Relaxed surfaces of Sm6Fe2Ga (Immm)

Miller indices refer to the conventional cell with roughly a = 9.7 Å, b = 9.9 Å, c = 10.1 Å. A slab's termination, or an adsorbate's site, needn't be the most stable one. Unless it was free, the lattice is the bulk crystal's, which may come from another functional.

A (100) slab (16 Fe, 8 Ga and 48 Sm atoms), relaxed in r2SCAN:
72
Lattice="9.8583 0 0 0 10.0752 0 0 0 34.3308" pbc="T T F"
Sm 4.929 1.817 7.923
Sm 4.929 8.259 7.923
Sm 2.829 5.038 8.348
Sm 7.03 5.038 8.348
Sm 1.95 2.087 9.799
Sm 7.908 2.087 9.799
Sm 1.95 7.988 9.799
Sm 7.908 7.988 9.799
Fe 3.85 0 9.902
Fe 6.009 0 9.902
Fe 4.929 3.864 9.854
Fe 4.929 6.211 9.854
Ga 0 5.038 9.983
Ga 0 0 10.537
Sm 4.929 1.877 11.892
Sm 4.929 8.198 11.892
Sm 3.074 5.038 11.963
Sm 6.784 5.038 11.963
Sm 0 3.122 12.677
Sm 0 6.953 12.677
Sm 1.936 0 12.838
Sm 7.922 0 12.838
Ga 4.929 5.038 14.634
Ga 4.929 0 14.732
Fe 1.125 5.038 14.712
Fe 8.733 5.038 14.712
Fe 0 1.125 14.811
Sm 2.913 2.77 14.751
Sm 6.945 2.77 14.751
Sm 2.913 7.305 14.751
Sm 6.945 7.305 14.751
Fe 0 8.95 14.811
Sm 0 3.217 16.778
Sm 0 6.858 16.778
Sm 1.792 0 16.91
Sm 8.066 0 16.91
Sm 3.137 5.038 17.422
Sm 6.721 5.038 17.422
Sm 4.929 1.821 17.554
Sm 4.929 8.254 17.554
Fe 4.929 3.913 19.521
Fe 4.929 6.162 19.521
Fe 3.804 0 19.621
Fe 6.054 0 19.621
Sm 2.016 2.268 19.581
Sm 7.842 2.268 19.581
Ga 0 5.038 19.6
Sm 2.016 7.808 19.581
Sm 7.842 7.808 19.581
Ga 0 0 19.698
Sm 2.993 5.038 21.495
Sm 6.865 5.038 21.495
Sm 4.929 1.916 21.655
Sm 4.929 8.159 21.655
Sm 1.855 0 22.369
Sm 8.003 0 22.369
Sm 0 3.161 22.44
Sm 0 6.914 22.44
Ga 4.929 5.038 23.795
Ga 4.929 0 24.349
Fe 1.08 5.038 24.43
Fe 8.779 5.038 24.43
Fe 0 1.174 24.478
Sm 2.979 2.95 24.533
Sm 6.879 2.95 24.533
Sm 2.979 7.125 24.533
Sm 6.879 7.125 24.533
Fe 0 8.902 24.478
Sm 2.1 0 25.984
Sm 7.758 0 25.984
Sm 0 3.221 26.409
Sm 0 6.854 26.409

A (110) slab (16 Fe, 8 Ga and 48 Sm atoms), relaxed in r2SCAN:
72
Lattice="10.0752 0 0 0 13.8168 0 0 0 29.2745" pbc="T T F"
Sm 5.038 10.104 8.437
Ga 0 0.843 8.477
Sm 0 3.773 8.471
Ga 5.038 13.095 8.587
Sm 2.024 12.278 9.142
Sm 8.051 12.278 9.142
Sm 3.109 5.41 9.23
Sm 6.966 5.41 9.23
Sm 3.139 1.845 9.632
Sm 6.936 1.845 9.632
Sm 1.834 8.789 9.767
Sm 8.242 8.789 9.767
Fe 5.038 4.017 10.543
Fe 0 10.85 10.63
Fe 3.886 10.379 11.034
Fe 6.189 10.379 11.034
Fe 1.164 3.449 11.056
Fe 8.911 3.449 11.056
Sm 5.038 7.653 11.108
Sm 0 0.647 11.311
Sm 0 6.123 11.384
Sm 5.038 13.116 11.5
Fe 5.038 2.424 12.05
Fe 0 9.226 12.143
Sm 3.226 4.799 12.64
Sm 6.849 4.799 12.64
Sm 1.844 11.658 12.643
Sm 8.231 11.658 12.643
Sm 2.779 1.331 13.262
Sm 7.296 1.331 13.262
Sm 2.366 8.181 13.268
Sm 7.709 8.181 13.268
Sm 0 3.64 13.889
Sm 5.038 10.564 13.932
Ga 0 6.808 14.557
Ga 5.038 6.823 14.611
Ga 0 13.659 14.664
Ga 5.038 13.676 14.717
Sm 0 9.919 15.344
Sm 5.038 3.024 15.388
Sm 2.255 5.333 16.015
Sm 7.82 5.333 16.015
Sm 2.673 12.301 16.008
Sm 7.402 12.301 16.008
Sm 1.811 1.865 16.637
Sm 8.264 1.865 16.637
Sm 3.193 8.823 16.633
Sm 6.882 8.823 16.633
Fe 5.038 11.254 17.135
Fe 0 4.238 17.229
Sm 0 7.366 17.776
Sm 5.038 0.542 17.893
Sm 5.038 6.017 17.96
Fe 3.873 3.214 18.223
Fe 6.202 3.214 18.223
Fe 1.151 10.101 18.242
Fe 8.924 10.101 18.242
Sm 0 12.826 18.167
Fe 5.038 9.629 18.647
Fe 0 2.645 18.735
Sm 3.204 11.691 19.51
Sm 6.871 11.691 19.51
Sm 1.898 4.819 19.645
Sm 8.177 4.819 19.645
Sm 1.928 1.253 20.047
Sm 8.147 1.253 20.047
Sm 3.014 8.2 20.133
Sm 7.062 8.2 20.133
Ga 0 7.384 20.69
Sm 5.038 2.888 20.808
Ga 5.038 5.817 20.794
Sm 0 10.375 20.839

A (011) slab (16 Fe, 8 Ga and 48 Sm atoms), relaxed in r2SCAN with the first 28 atoms held:
72
Lattice="9.6807 0 0 0 14.096 0 0 0 28.5973" pbc="T T F"
Fe 4.84 2.488 11.711
Fe 0 9.536 11.711
Sm 0 6.607 12.089
Sm 4.84 13.655 12.089
Ga 0 3.294 12.535
Ga 4.84 10.342 12.535
Sm 4.84 7.029 12.98
Sm 0 14.077 12.98
Fe 4.84 4.1 13.358
Fe 0 11.148 13.358
Sm 2.836 1.979 13.821
Sm 6.845 1.979 13.821
Sm 2.005 9.027 13.821
Sm 7.676 9.027 13.821
Sm 2.175 5.488 14.776
Sm 7.506 5.488 14.776
Sm 2.666 12.536 14.776
Sm 7.015 12.536 14.776
Fe 4.84 0.485 15.283
Fe 0 7.533 15.283
Sm 0 2.777 15.837
Sm 4.84 9.825 15.837
Ga 4.84 6.741 16.058
Ga 0 13.789 16.058
Sm 4.84 3.658 16.278
Sm 0 10.706 16.278
Fe 0 5.949 16.833
Fe 4.84 12.997 16.833
Sm 2.752 5.836 7.812
Sm 6.929 5.836 7.812
Sm 2.089 12.884 7.812
Sm 7.592 12.884 7.812
Fe 0 0.825 8.398
Fe 4.84 7.873 8.398
Sm 4.84 2.832 8.799
Sm 0 9.88 8.799
Ga 0 6.709 8.998
Ga 4.84 13.757 8.998
Sm 0 3.71 9.325
Sm 4.84 10.758 9.325
Fe 4.84 6.034 9.672
Fe 0 13.082 9.672
Sm 2.164 1.104 10.377
Sm 7.517 1.104 10.377
Sm 2.676 8.152 10.377
Sm 7.005 8.152 10.377
Sm 2.835 4.602 11.225
Sm 6.846 4.602 11.225
Sm 2.005 11.65 11.225
Sm 7.676 11.65 11.225
Sm 2.704 0.907 17.345
Sm 6.977 0.907 17.345
Sm 2.136 7.955 17.345
Sm 7.545 7.955 17.345
Sm 2.133 4.458 18.12
Sm 7.548 4.458 18.12
Sm 2.707 11.506 18.12
Sm 6.973 11.506 18.12
Fe 0 1.468 18.29
Fe 4.84 8.516 18.29
Ga 4.84 2.719 19.267
Fe 0 3.493 19.288
Ga 0 9.767 19.267
Fe 4.84 10.541 19.288
Sm 4.84 6.095 19.377
Sm 0 13.143 19.377
Sm 0 6.524 19.92
Sm 4.84 13.572 19.92
Sm 1.867 2.132 20.579
Sm 7.813 2.132 20.579
Sm 2.973 9.18 20.579
Sm 6.708 9.18 20.579

A (010) slab (16 Fe, 8 Ga and 48 Sm atoms), relaxed in r2SCAN:
72
Lattice="9.6807 0 0 0 10.0752 0 0 0 36.108" pbc="T T F"
Sm 4.84 3.007 7.984
Sm 4.84 7.068 7.984
Sm 2.703 0 8.926
Sm 6.977 0 8.926
Fe 4.84 5.038 9.845
Fe 4.84 1.179 10.443
Fe 4.84 8.896 10.443
Ga 0 0 10.627
Sm 2.64 3.256 10.625
Sm 7.04 3.256 10.625
Sm 2.64 6.819 10.625
Sm 7.04 6.819 10.625
Ga 0 5.038 11.372
Fe 4.84 5.038 12.04
Sm 2.751 0 12.411
Sm 6.93 0 12.411
Sm 0 2.238 12.698
Sm 0 7.838 12.698
Sm 4.84 2.679 13.534
Sm 4.84 7.396 13.534
Sm 2.119 5.038 13.816
Sm 7.562 5.038 13.816
Fe 0 0 14.466
Ga 4.84 0 15.543
Ga 4.84 5.038 15.508
Sm 2.034 1.823 15.604
Sm 7.647 1.823 15.604
Sm 2.034 8.252 15.604
Sm 7.647 8.252 15.604
Fe 0 3.912 15.656
Fe 0 6.163 15.656
Fe 0 0 16.739
Sm 2.156 5.038 17.396
Sm 7.525 5.038 17.396
Sm 4.84 2.732 17.573
Sm 4.84 7.343 17.573
Sm 0 2.307 18.534
Sm 0 7.768 18.534
Sm 2.685 0 18.711
Sm 6.996 0 18.711
Fe 4.84 5.038 19.37
Fe 4.84 1.126 20.451
Sm 2.806 3.214 20.504
Sm 6.874 3.214 20.504
Sm 2.806 6.861 20.504
Sm 6.874 6.861 20.504
Fe 4.84 8.949 20.451
Ga 0 0 20.597
Ga 0 5.038 20.565
Fe 4.84 5.038 21.644
Sm 2.721 0 22.291
Sm 6.959 0 22.291
Sm 0 2.357 22.573
Sm 0 7.718 22.573
Sm 4.84 2.798 23.409
Sm 4.84 7.277 23.409
Sm 2.089 5.038 23.695
Sm 7.591 5.038 23.695
Fe 0 0 24.068
Ga 4.84 0 24.737
Sm 2.2 1.781 25.483
Sm 7.481 1.781 25.483
Ga 4.84 5.038 25.478
Sm 2.2 8.294 25.483
Sm 7.481 8.294 25.483
Fe 0 3.858 25.665
Fe 0 6.217 25.665
Fe 0 0 26.264
Sm 2.137 5.038 27.181
Sm 7.543 5.038 27.181
Sm 0 2.031 28.123
Sm 0 8.044 28.123
